Relaxed structures from a DFT study of S on N's site in GaN (P63mc)

They can include metastable forms and reference structures, such as a clean host or a free molecule. Learned potentials proposed many of the starting structures, and made any amorphous part.

A periodic cell (Ga78N77S, charge +1), relaxed in HSE06:
156
Lattice="11.1469 -2.7582 5.178 -1.5924 -8.2745 10.356 6.3697 -5.5163 -10.356" pbc="T T T"
N 7.961 -6.435 -8.398
Ga 6.361 -7.356 -7.781
N 6.361 -7.356 -5.832
N 9.568 -7.364 -5.828
N 12.738 -7.35 -5.798
N 4.764 -4.604 -5.831
Ga 6.375 -9.185 -5.182
Ga 7.964 -6.467 -5.238
Ga 4.776 -6.436 -5.185
Ga 11.144 -6.432 -5.176
N 7.962 -6.471 -3.282
N 6.337 -3.659 -3.283
N 6.37 -9.195 -3.228
N 9.556 -9.198 -3.223
N 12.739 -9.193 -3.227
N 15.916 -9.198 -3.234
N 4.781 -6.432 -3.225
N 11.14 -6.431 -3.22
N 3.178 -3.675 -3.229
Ga 7.962 -4.596 -2.933
Ga 4.776 -10.11 -2.591
Ga 7.961 -10.114 -2.591
Ga 11.152 -10.117 -2.594
Ga 14.329 -10.114 -2.589
Ga 6.366 -7.361 -2.602
Ga 9.556 -7.363 -2.598
Ga 12.737 -7.355 -2.589
Ga 15.913 -7.361 -2.603
Ga 4.767 -4.594 -2.602
S 7.963 -4.596 -0.661
N 6.364 -12.87 -0.634
N 4.759 -10.132 -0.64
N 7.96 -10.113 -0.636
N 11.167 -10.13 -0.643
N 14.333 -10.111 -0.637
N 3.185 -7.353 -0.638
N 6.341 -7.4 -0.641
N 9.579 -7.403 -0.638
N 12.736 -7.354 -0.636
N 4.72 -4.594 -0.641
N 11.206 -4.593 -0.637
N 3.177 -1.835 -0.634
Ga 4.77 -11.961 0.007
Ga 11.157 -11.96 -0.004
Ga 7.953 -11.948 0.001
Ga 14.332 -11.947 -0.001
Ga 6.342 -9.239 -0.004
Ga 9.582 -9.244 -0.002
Ga 12.745 -9.194 -0.002
Ga 4.768 -6.438 0.008
Ga 11.152 -6.438 0.008
Ga 14.329 -6.437 -0.006
Ga 3.126 -3.676 -0.001
Ga 1.586 -0.914 0.007
Ga 7.96 -6.718 0.099
Ga 6.124 -3.537 0.1
N 9.553 -14.707 1.947
N 11.151 -11.954 1.947
N 3.184 -9.19 1.946
N 6.367 -9.195 1.946
N 9.562 -9.198 1.949
N 3.178 -3.68 1.95
N 4.773 -11.954 1.959
N 14.333 -11.95 1.952
N 7.96 -11.95 1.955
N 12.741 -9.194 1.951
N 7.96 -6.468 1.995
N 1.593 -6.433 1.951
N 4.778 -6.434 1.957
N 11.141 -6.433 1.956
N 6.34 -3.662 1.996
N 9.58 -3.663 1.997
Ga 6.369 -12.87 2.586
Ga 9.56 -12.868 2.578
Ga 12.742 -12.867 2.588
Ga 4.773 -10.11 2.578
Ga 7.963 -10.106 2.578
Ga 11.153 -10.119 2.589
Ga 14.332 -10.112 2.587
Ga 3.18 -7.355 2.588
Ga 6.348 -7.37 2.619
Ga 9.572 -7.371 2.617
Ga 12.737 -7.359 2.584
Ga 1.586 -4.597 2.592
Ga 4.752 -4.607 2.619
Ga 7.96 -4.598 2.575
Ga 11.17 -4.605 2.619
Ga 3.188 -1.841 2.579
Ga 6.366 -1.814 2.619
N 9.569 -12.876 4.527
N 12.74 -12.871 4.539
N 1.62 -10.116 4.537
N 4.783 -10.099 4.527
N 7.967 -10.096 4.526
N 11.147 -10.115 4.54
N 3.186 -7.351 4.541
N 12.713 -7.361 4.535
N 1.594 -4.592 4.543
N 7.957 -4.599 4.526
N 14.324 -15.629 4.557
N 6.372 -12.868 4.552
N 6.364 -7.359 4.558
N 9.551 -7.356 4.555
N 4.775 -4.602 4.558
N 11.147 -4.599 4.558
Ga 4.746 -11.935 5.118
Ga 7.994 -11.933 5.12
Ga 12.735 -14.703 5.187
Ga 11.153 -11.951 5.175
Ga 14.326 -11.951 5.174
Ga 3.197 -9.186 5.176
Ga 6.374 -9.198 5.181
Ga 9.56 -9.194 5.181
Ga 12.736 -9.197 5.177
Ga 1.6 -6.428 5.178
Ga 4.774 -6.439 5.19
Ga 7.957 -6.435 5.178
Ga 11.136 -6.438 5.187
Ga 3.185 -3.68 5.182
Ga 6.37 -3.678 5.178
Ga 9.546 -3.682 5.173
N 12.733 -14.707 7.133
N 7.995 -11.933 7.075
N 11.152 -11.949 7.129
N 3.184 -9.189 7.13
N 6.372 -9.202 7.136
N 9.559 -9.191 7.132
N 1.591 -6.434 7.13
N 4.778 -6.441 7.137
N 7.959 -6.436 7.13
N 11.145 -6.437 7.132
Ga 9.565 -12.867 7.757
Ga 12.745 -12.869 7.763
Ga 1.596 -10.112 7.768
Ga 4.773 -10.107 7.757
Ga 7.971 -10.108 7.759
Ga 11.151 -10.111 7.766
Ga 0.002 -7.352 7.77
Ga 6.372 -7.357 7.768
Ga 3.182 -7.349 7.765
Ga 9.553 -7.35 7.763
N 4.749 -10.067 9.717
N 7.995 -10.068 9.719
N 11.156 -10.107 9.721
N 6.377 -7.362 9.72
N 3.177 -7.332 9.717
N 9.562 -7.332 9.715
Ga 11.206 -11.945 10.358
Ga 6.373 -9.19 10.366
Ga 3.155 -9.149 10.354
Ga 9.588 -9.147 10.357
Ga 8.209 -11.812 10.457
N 11.152 -11.95 12.31
N 6.37 -9.197 12.315
N 9.557 -9.191 12.309
Ga 7.965 -10.089 12.975

A periodic cell (Ga78N77S, charge +1), relaxed in DD-r2SCAN (18.4% exact exchange):
156
Lattice="11.0986 -2.7462 5.1569 -1.5855 -8.2385 10.3138 6.342 -5.4924 -10.3138" pbc="T T T"
N 7.927 -6.407 -8.363
Ga 6.333 -7.325 -7.748
N 6.334 -7.324 -5.807
N 9.527 -7.332 -5.804
N 12.683 -7.318 -5.774
N 4.743 -4.584 -5.807
Ga 6.348 -9.146 -5.16
Ga 4.756 -6.409 -5.162
Ga 7.93 -6.439 -5.216
Ga 11.096 -6.405 -5.153
N 7.928 -6.444 -3.269
N 6.309 -3.644 -3.269
N 6.342 -9.156 -3.214
N 9.515 -9.159 -3.209
N 12.684 -9.153 -3.213
N 15.848 -9.158 -3.22
N 4.76 -6.405 -3.212
N 11.092 -6.404 -3.206
N 3.165 -3.659 -3.215
Ga 7.928 -4.576 -2.92
Ga 4.756 -10.067 -2.58
Ga 7.927 -10.071 -2.579
Ga 11.104 -10.074 -2.582
Ga 14.267 -10.071 -2.577
Ga 6.339 -7.329 -2.59
Ga 9.515 -7.332 -2.587
Ga 12.682 -7.324 -2.578
Ga 15.845 -7.33 -2.591
Ga 4.746 -4.575 -2.591
S 7.929 -4.576 -0.658
N 6.337 -12.815 -0.63
N 4.739 -10.088 -0.637
N 7.925 -10.07 -0.632
N 11.119 -10.087 -0.64
N 14.271 -10.068 -0.634
N 6.314 -7.369 -0.638
N 9.538 -7.371 -0.635
N 3.171 -7.322 -0.635
N 12.681 -7.323 -0.633
N 4.699 -4.574 -0.638
N 11.158 -4.574 -0.634
N 3.163 -1.827 -0.63
Ga 4.75 -11.91 0.008
Ga 7.919 -11.896 0.002
Ga 11.109 -11.909 -0.003
Ga 14.27 -11.895 0
Ga 6.315 -9.2 -0.003
Ga 9.541 -9.204 -0.001
Ga 12.69 -9.155 -0.001
Ga 4.748 -6.411 0.009
Ga 11.104 -6.411 0.008
Ga 14.267 -6.409 -0.005
Ga 3.113 -3.66 0
Ga 1.58 -0.91 0.008
Ga 7.926 -6.689 0.1
Ga 6.098 -3.522 0.1
N 9.512 -14.644 1.94
N 7.926 -11.898 1.948
N 11.103 -11.902 1.939
N 14.271 -11.899 1.944
N 3.171 -9.15 1.939
N 6.339 -9.156 1.939
N 9.521 -9.158 1.941
N 12.686 -9.155 1.943
N 1.587 -6.406 1.944
N 4.758 -6.406 1.95
N 11.093 -6.405 1.949
N 3.164 -3.665 1.943
N 4.753 -11.903 1.952
N 7.925 -6.44 1.988
N 6.313 -3.647 1.988
N 9.539 -3.648 1.99
Ga 6.341 -12.814 2.577
Ga 9.518 -12.813 2.569
Ga 12.687 -12.812 2.579
Ga 4.752 -10.066 2.569
Ga 7.929 -10.063 2.568
Ga 11.105 -10.075 2.58
Ga 14.27 -10.069 2.578
Ga 3.167 -7.324 2.579
Ga 6.321 -7.338 2.61
Ga 9.531 -7.339 2.607
Ga 12.682 -7.327 2.574
Ga 1.579 -4.578 2.583
Ga 4.732 -4.587 2.61
Ga 7.926 -4.579 2.567
Ga 11.122 -4.586 2.61
Ga 3.174 -1.834 2.57
Ga 6.339 -1.806 2.609
N 14.262 -15.562 4.54
N 6.345 -12.813 4.534
N 9.528 -12.82 4.509
N 12.685 -12.816 4.521
N 1.613 -10.072 4.519
N 4.763 -10.055 4.509
N 7.933 -10.053 4.509
N 11.099 -10.072 4.522
N 3.173 -7.32 4.523
N 6.336 -7.328 4.54
N 9.51 -7.325 4.537
N 12.657 -7.33 4.517
N 1.588 -4.573 4.525
N 4.754 -4.582 4.54
N 7.923 -4.58 4.509
N 11.099 -4.58 4.54
Ga 4.726 -11.884 5.098
Ga 7.96 -11.881 5.1
Ga 12.68 -14.64 5.167
Ga 11.105 -11.9 5.155
Ga 14.264 -11.9 5.154
Ga 6.347 -9.158 5.161
Ga 9.519 -9.154 5.161
Ga 12.681 -9.158 5.157
Ga 3.183 -9.147 5.156
Ga 1.594 -6.401 5.158
Ga 4.754 -6.412 5.17
Ga 7.922 -6.408 5.159
Ga 11.088 -6.411 5.167
Ga 3.172 -3.665 5.162
Ga 6.342 -3.662 5.158
Ga 9.504 -3.666 5.154
N 7.961 -11.882 7.046
N 12.678 -14.643 7.105
N 11.105 -11.898 7.1
N 6.345 -9.163 7.108
N 9.518 -9.152 7.104
N 3.17 -9.15 7.101
N 1.584 -6.407 7.102
N 4.758 -6.413 7.108
N 7.925 -6.408 7.102
N 11.097 -6.409 7.103
Ga 9.525 -12.812 7.727
Ga 12.69 -12.814 7.732
Ga 1.589 -10.068 7.737
Ga 4.752 -10.063 7.727
Ga 7.937 -10.064 7.729
Ga 11.103 -10.067 7.735
Ga 0.002 -7.32 7.739
Ga 3.169 -7.318 7.735
Ga 6.344 -7.326 7.737
Ga 9.512 -7.319 7.733
N 11.108 -10.064 9.682
N 4.729 -10.024 9.678
N 7.961 -10.025 9.681
N 3.164 -7.3 9.678
N 6.349 -7.331 9.681
N 9.521 -7.301 9.676
Ga 11.158 -11.894 10.317
Ga 6.346 -9.151 10.324
Ga 3.141 -9.11 10.313
Ga 9.547 -9.108 10.316
Ga 8.173 -11.761 10.416
N 11.104 -11.898 12.261
N 6.343 -9.158 12.265
N 9.515 -9.152 12.259
Ga 7.931 -10.046 12.924

A periodic cell (Ga78N77S, charge +1), relaxed in r2SCAN:
156
Lattice="11.1433 -2.7573 5.1844 -1.5919 -8.2718 10.3687 6.3676 -5.5145 -10.3687" pbc="T T T"
N 7.959 -6.433 -8.409
Ga 6.359 -7.354 -7.789
N 6.359 -7.354 -5.839
N 9.566 -7.362 -5.836
N 12.734 -7.348 -5.806
N 4.762 -4.603 -5.839
Ga 6.373 -9.183 -5.186
Ga 9.552 -9.194 -5.178
Ga 7.962 -6.465 -5.242
Ga 4.775 -6.434 -5.189
Ga 11.141 -6.431 -5.18
N 7.96 -6.47 -3.287
N 6.335 -3.658 -3.287
N 6.368 -9.193 -3.232
N 9.553 -9.196 -3.228
N 12.735 -9.19 -3.231
N 15.912 -9.195 -3.239
N 4.779 -6.431 -3.23
N 11.137 -6.43 -3.224
N 3.178 -3.674 -3.234
Ga 7.96 -4.595 -2.93
Ga 4.775 -10.108 -2.593
Ga 7.959 -10.111 -2.592
Ga 11.149 -10.115 -2.595
Ga 14.324 -10.111 -2.59
Ga 6.365 -7.359 -2.603
Ga 9.553 -7.361 -2.6
Ga 12.733 -7.354 -2.59
Ga 15.909 -7.359 -2.604
Ga 4.766 -4.594 -2.603
S 7.961 -4.595 -0.661
N 6.363 -12.867 -0.635
N 4.758 -10.129 -0.642
N 7.958 -10.111 -0.637
N 11.164 -10.128 -0.644
N 14.329 -10.109 -0.638
N 3.184 -7.351 -0.639
N 6.339 -7.399 -0.643
N 9.577 -7.401 -0.64
N 12.732 -7.352 -0.637
N 4.718 -4.593 -0.642
N 11.203 -4.593 -0.639
N 3.176 -1.835 -0.635
Ga 4.769 -11.958 0.009
Ga 11.154 -11.957 -0.002
Ga 7.951 -11.945 0.003
Ga 14.328 -11.943 0.001
Ga 6.341 -9.237 -0.001
Ga 9.579 -9.242 0
Ga 12.741 -9.192 0
Ga 4.767 -6.437 0.01
Ga 11.149 -6.437 0.01
Ga 14.325 -6.435 -0.004
Ga 3.125 -3.675 0.002
Ga 1.586 -0.914 0.009
Ga 7.958 -6.715 0.1
Ga 6.123 -3.537 0.101
N 9.55 -14.702 1.949
N 11.148 -11.95 1.949
N 3.184 -9.188 1.948
N 6.365 -9.193 1.948
N 4.772 -11.951 1.96
N 7.958 -11.946 1.957
N 14.329 -11.947 1.954
N 9.559 -9.196 1.951
N 12.737 -9.192 1.953
N 7.957 -6.467 1.997
N 1.593 -6.432 1.953
N 4.777 -6.432 1.96
N 11.138 -6.431 1.958
N 3.177 -3.68 1.952
N 6.339 -3.661 1.998
N 9.578 -3.662 2
Ga 6.367 -12.866 2.59
Ga 9.557 -12.864 2.583
Ga 12.738 -12.863 2.593
Ga 4.771 -10.107 2.584
Ga 7.961 -10.104 2.583
Ga 11.15 -10.116 2.594
Ga 14.328 -10.109 2.592
Ga 3.179 -7.353 2.594
Ga 6.346 -7.368 2.624
Ga 9.57 -7.369 2.622
Ga 12.733 -7.357 2.589
Ga 1.585 -4.596 2.598
Ga 4.751 -4.606 2.624
Ga 7.958 -4.597 2.58
Ga 11.167 -4.604 2.624
Ga 3.187 -1.841 2.585
Ga 6.364 -1.813 2.624
N 9.566 -12.872 4.532
N 12.736 -12.867 4.544
N 1.62 -10.113 4.542
N 4.782 -10.096 4.532
N 7.965 -10.094 4.532
N 11.144 -10.112 4.545
N 12.709 -7.359 4.54
N 3.186 -7.349 4.546
N 1.594 -4.591 4.548
N 7.955 -4.599 4.531
N 14.32 -15.625 4.563
N 6.37 -12.864 4.556
N 6.362 -7.357 4.563
N 9.548 -7.354 4.56
N 4.774 -4.601 4.563
N 11.144 -4.598 4.563
Ga 4.746 -11.932 5.126
Ga 7.991 -11.93 5.128
Ga 12.732 -14.699 5.195
Ga 11.15 -11.948 5.184
Ga 14.322 -11.948 5.182
Ga 3.196 -9.184 5.184
Ga 6.372 -9.195 5.189
Ga 9.558 -9.191 5.19
Ga 12.732 -9.195 5.186
Ga 1.6 -6.427 5.187
Ga 4.773 -6.438 5.198
Ga 7.954 -6.434 5.187
Ga 11.133 -6.437 5.195
Ga 6.368 -3.677 5.186
Ga 9.543 -3.681 5.182
N 12.729 -14.702 7.142
N 7.993 -11.93 7.083
N 11.149 -11.946 7.137
N 3.183 -9.187 7.138
N 6.37 -9.2 7.145
N 9.556 -9.189 7.141
N 1.591 -6.432 7.138
N 4.777 -6.439 7.145
N 7.957 -6.434 7.138
N 11.142 -6.435 7.14
Ga 9.563 -12.864 7.769
Ga 12.741 -12.866 7.774
Ga 1.596 -10.109 7.779
Ga 4.771 -10.104 7.769
Ga 7.969 -10.105 7.771
Ga 11.148 -10.108 7.777
Ga 6.37 -7.355 7.779
Ga 0.003 -7.35 7.781
Ga 3.182 -7.348 7.777
Ga 9.55 -7.348 7.775
N 4.748 -10.063 9.729
N 7.993 -10.064 9.731
N 11.153 -10.105 9.733
N 6.375 -7.36 9.731
N 3.177 -7.33 9.728
N 9.559 -7.33 9.727
Ga 11.203 -11.942 10.373
Ga 6.371 -9.187 10.381
Ga 3.154 -9.147 10.369
Ga 9.585 -9.145 10.372
Ga 8.206 -11.809 10.472
N 11.149 -11.946 12.325
N 6.368 -9.194 12.33
N 9.554 -9.188 12.324
Ga 7.963 -10.086 12.993
